Relaxed surfaces of Ta3N4Na (P-3m1)

Miller indices refer to the conventional cell with roughly a = 3.0 Å, c = 11.0 Å. A slab's termination, or an adsorbate's site, needn't be the most stable one. Unless it was free, the lattice is the bulk crystal's, which may come from another functional.

A (0001) slab (8 N, 2 Na and 6 Ta atoms), relaxed in RPBE with the first 9 atoms held:
16
Lattice="3.0956 0 0 0 5.3617 0 0 0 26.0969" pbc="T T F"
Na 0 5.348 6.379
N 1.548 0.885 7.969
N 0 3.59 8.003
Ta 0 1.806 9.079
Ta 1.548 4.457 9.134
N 1.548 0.894 10.551
N 0 3.574 10.551
Ta 0 0 11.798
Ta 1.548 2.681 11.798
N 1.548 4.478 13.034
N 0 1.778 13.054
Ta 1.548 0.877 14.521
Ta 0 3.586 14.456
N 0 1.798 15.631
N 1.548 4.452 15.587
Na 1.548 2.703 17.215

A (0001) slab with O added as an adsorbate (16 N, 4 Na, 1 O and 12 Ta atoms), relaxed in RPBE with the first 18 atoms held:
33
Lattice="3.0956 5.3617 0 -3.0956 5.3617 0 0 0 26.0969" pbc="T T F"
Na 0 5.348 6.379
Na 0 10.71 6.379
N 0 3.59 8.003
N -1.548 6.247 7.969
N 1.548 6.247 7.969
N 0 8.952 8.003
Ta 0 1.806 9.079
Ta -1.548 4.457 9.134
Ta 1.548 4.457 9.134
Ta 0 7.167 9.079
N 0 3.574 10.551
N -1.548 6.255 10.551
N 1.548 6.255 10.551
N 0 8.936 10.551
Ta 0 0 11.798
Ta -1.548 2.681 11.798
Ta 1.548 2.681 11.798
Ta 0 5.362 11.798
N -0.023 1.806 12.991
N -1.548 4.446 13.036
N 1.548 4.454 13.039
N 0.023 7.168 12.991
Ta -0.029 3.547 14.434
Ta 1.548 6.252 14.397
Ta 0.029 8.909 14.434
N -0.067 1.788 15.602
N 1.548 4.451 15.563
N 0.067 7.149 15.602
N -1.548 4.282 15.753
Ta -1.548 6.215 16.199
Na 1.548 7.697 17.319
Na 1.548 3.598 17.695
O -1.548 6.593 18.026

A (0001) slab (16 N, 4 Na and 12 Ta atoms), relaxed in RPBE with the first 18 atoms held:
32
Lattice="3.0956 5.3617 0 -3.0956 5.3617 0 0 0 26.0969" pbc="T T F"
Na 0 5.348 6.379
Na 0 10.71 6.379
N 0 3.59 8.003
N -1.548 6.247 7.969
N 1.548 6.247 7.969
N 0 8.952 8.003
Ta 0 1.806 9.079
Ta -1.548 4.457 9.134
Ta 1.548 4.457 9.134
Ta 0 7.167 9.079
N 0 3.574 10.551
N -1.548 6.255 10.551
N 1.548 6.255 10.551
N 0 8.936 10.551
Ta 0 0 11.798
Ta -1.548 2.681 11.798
Ta 1.548 2.681 11.798
Ta 0 5.362 11.798
N -0.019 1.803 12.995
N -1.548 4.446 13.013
N 1.548 4.461 13.02
N 0.019 7.165 12.995
Ta -0.016 3.558 14.423
Ta 1.548 6.25 14.41
Ta 0.016 8.92 14.423
N 1.548 4.462 15.532
N -0.084 1.823 15.65
N 0.084 7.185 15.65
N -1.548 4.283 15.713
Ta -1.548 6.204 15.965
Na 1.548 7.775 17.425
Na 1.548 3.809 17.719
